Relaxed structures: Cs6Au2IBr3

In Cs6Au2IBr3, every Cs atom was replaced by Li, K or Rb. Each began in the structure of Cs6Au2IBr3, and the atoms and the lattice relaxed within its symmetry.

Cs6Au2IBr3 (C2), relaxed in r2SCAN:
{"group": "C2", "cell": {"a": 9.049, "b": 15.688, "c": 9.043, "beta": 109.56}, "sites": [["Au", "2a", 0, 0.7493, 0], ["Au", "2b", 0, 0.2535, 0.5], ["Br", "2a", 0, 0.084, 0], ["Br", "2b", 0, 0.5797, 0.5], ["Br", "2b", 0, 0.9165, 0.5], ["Cs", "4c", 0.2406, 0.9172, 0.2552], ["Cs", "4c", 0.2417, 0.0887, 0.7435], ["Cs", "4c", 0.2422, 0.7443, 0.7443], ["I", "2a", 0, 0.4168, 0]]}

Li6Au2IBr3 (C2), relaxed in PBEsol:
{"group": "C2", "cell": {"a": 6.69, "b": 11.644, "c": 6.679, "beta": 110.13}, "sites": [["Au", "2a", 0, 0.7488, 0], ["Au", "2b", 0, 0.2568, 0.5], ["Br", "2a", 0, 0.0835, 0], ["Br", "2b", 0, 0.5821, 0.5], ["Br", "2b", 0, 0.9157, 0.5], ["I", "2a", 0, 0.4129, 0], ["Li", "4c", 0.2309, 0.9216, 0.2524], ["Li", "4c", 0.2367, 0.0881, 0.7409], ["Li", "4c", 0.2392, 0.7405, 0.7408]]}

K6Au2IBr3 (C2), relaxed in PBEsol:
{"group": "C2", "cell": {"a": 8.151, "b": 14.157, "c": 8.141, "beta": 109.63}, "sites": [["Au", "2a", 0, 0.7498, 0], ["Au", "2b", 0, 0.2538, 0.5], ["Br", "2a", 0, 0.0845, 0], ["Br", "2b", 0, 0.5809, 0.5], ["Br", "2b", 0, 0.9157, 0.5], ["I", "2a", 0, 0.4149, 0], ["K", "4c", 0.2398, 0.9207, 0.2552], ["K", "4c", 0.2415, 0.0857, 0.7438], ["K", "4c", 0.2417, 0.7438, 0.7437]]}

Rb6Au2IBr3 (C2), relaxed in PBEsol:
{"group": "C2", "cell": {"a": 8.496, "b": 14.736, "c": 8.487, "beta": 109.56}, "sites": [["Au", "2a", 0, 0.7496, 0], ["Au", "2b", 0, 0.2534, 0.5], ["Br", "2a", 0, 0.0842, 0], ["Br", "2b", 0, 0.5806, 0.5], ["Br", "2b", 0, 0.9161, 0.5], ["I", "2a", 0, 0.4158, 0], ["Rb", "4c", 0.2405, 0.9192, 0.2552], ["Rb", "4c", 0.2418, 0.0868, 0.7439], ["Rb", "4c", 0.2422, 0.7442, 0.7442]]}

Rb6Au2IBr3 (C2), held on the lattice of Cs6Au2IBr3, relaxed in r2SCAN:
{"group": "C2", "cell": {"a": 9.049, "b": 15.687, "c": 9.043, "beta": 109.56}, "sites": [["Au", "2a", 0, 0.75, 0], ["Au", "2b", 0, 0.2502, 0.5], ["Br", "2a", 0, 0.0831, 0], ["Br", "2b", 0, 0.5832, 0.5], ["Br", "2b", 0, 0.9171, 0.5], ["I", "2a", 0, 0.4158, 0], ["Rb", "4c", 0.2416, 0.9206, 0.2569], ["Rb", "4c", 0.2424, 0.0853, 0.7459], ["Rb", "4c", 0.2429, 0.7444, 0.7459]]}

Rb6Au2IBr3 (C2), held on the lattice of Cs6Au2IBr3, relaxed in PBEsol:
{"group": "C2", "cell": {"a": 8.882, "b": 15.392, "c": 8.875, "beta": 109.55}, "sites": [["Au", "2a", 0, 0.75, 0], ["Au", "2b", 0, 0.2504, 0.5], ["Br", "2a", 0, 0.0832, 0], ["Br", "2b", 0, 0.5831, 0.5], ["Br", "2b", 0, 0.9171, 0.5], ["I", "2a", 0, 0.4157, 0], ["Rb", "4c", 0.2416, 0.9207, 0.2568], ["Rb", "4c", 0.2424, 0.0852, 0.7459], ["Rb", "4c", 0.2429, 0.7444, 0.7459]]}
